Relaxed structures: In0.3125Ga0.6875P/Al0.1875Ga0.8125As0.25P0.75 on GaAs(001)

Each layer is strained to the substrate's lattice, and an alloy is one quasirandom cell.

A superlattice of the two layers (Al5As6Ga34In9P42), relaxed in r2SCAN:
96
Lattice="7.9917 0 0 0 7.9917 0 0 0 32.5606" pbc="T T T"
Ga 3.977 4.014 0.733
In 0.036 7.937 0.741
In 3.963 7.982 0.701
In 0.018 4.044 0.771
P 5.887 4.089 2.124
P 2.1 3.993 2.219
P 5.985 7.893 2.183
P 2.012 7.991 2.301
Ga 5.964 5.981 3.527
Ga 2.018 2.01 3.583
In 5.979 2.009 3.552
Ga 2.027 5.977 3.569
P 7.97 5.976 4.839
P 4.018 5.991 4.884
P 0.089 2.004 4.959
P 3.91 1.994 4.988
Ga 3.999 4.024 6.222
Ga 7.988 4.026 6.21
Ga 3.997 7.956 6.228
Ga 7.989 7.951 6.215
P 5.994 3.993 7.538
P 1.996 4.098 7.478
P 2.007 7.885 7.503
P 5.98 0 7.563
In 2.016 2.01 8.888
Ga 5.977 2.015 8.891
Ga 2.012 5.977 8.869
Ga 5.98 5.976 8.873
P 0.013 5.993 10.128
P 7.892 1.991 10.248
P 3.982 5.907 10.211
P 4.094 2.095 10.333
In 0.012 4.033 11.699
Ga 3.997 4.043 11.688
In 0.005 7.948 11.71
In 3.998 7.957 11.703
P 2.1 4.001 13.147
P 5.899 4.118 13.081
P 5.996 7.874 13.207
P 2.004 0.005 13.25
Ga 2.026 2.025 14.524
In 5.978 2.038 14.502
Ga 2.017 5.976 14.514
Ga 5.977 5.956 14.538
P 0.002 5.96 15.834
P 0.095 2.03 15.898
P 3.911 2.013 15.937
P 3.994 5.981 15.854
Al 7.966 7.982 17.133
Ga 0.02 4.008 17.212
Ga 3.978 4.021 17.21
Ga 4.013 7.969 17.165
P 2.005 4.02 18.541
P 5.988 4.002 18.5
As 1.991 7.969 18.521
P 5.993 7.988 18.481
Ga 2.041 2.041 19.844
Ga 5.952 2.001 19.799
Al 5.992 5.994 19.82
Ga 2 5.953 19.898
P 4.006 2.005 21.174
As 7.983 2.003 21.18
P 4.011 5.988 21.16
P 7.975 5.989 21.163
Ga 4.005 4.009 22.487
Ga 7.984 4.049 22.519
Al 7.991 7.938 22.511
Ga 3.998 7.981 22.476
P 2.003 4.018 23.806
P 5.99 4.017 23.808
P 2.005 7.97 23.797
P 5.988 7.971 23.799
Ga 1.995 1.996 25.075
Ga 5.997 2.003 25.066
Ga 5.989 5.99 25.143
Ga 2.003 5.997 25.154
As 4.004 2.003 26.456
As 7.984 1.993 26.477
P 4.005 5.991 26.455
P 7.983 5.999 26.476
Ga 4.001 4.049 27.808
Ga 7.984 4.042 27.827
Ga 4.043 7.941 27.791
Al 7.939 7.948 27.845
P 2.009 4.016 29.113
P 5.98 4.021 29.136
As 2.027 7.979 29.159
P 5.959 7.971 29.185
Ga 5.926 2.027 30.447
Ga 2.064 2.069 30.466
Ga 2.019 5.929 30.5
Al 5.967 5.969 30.508
P 0.01 5.977 31.736
As 7.99 2.009 31.757
P 3.977 5.885 31.839
P 3.996 2.109 31.853
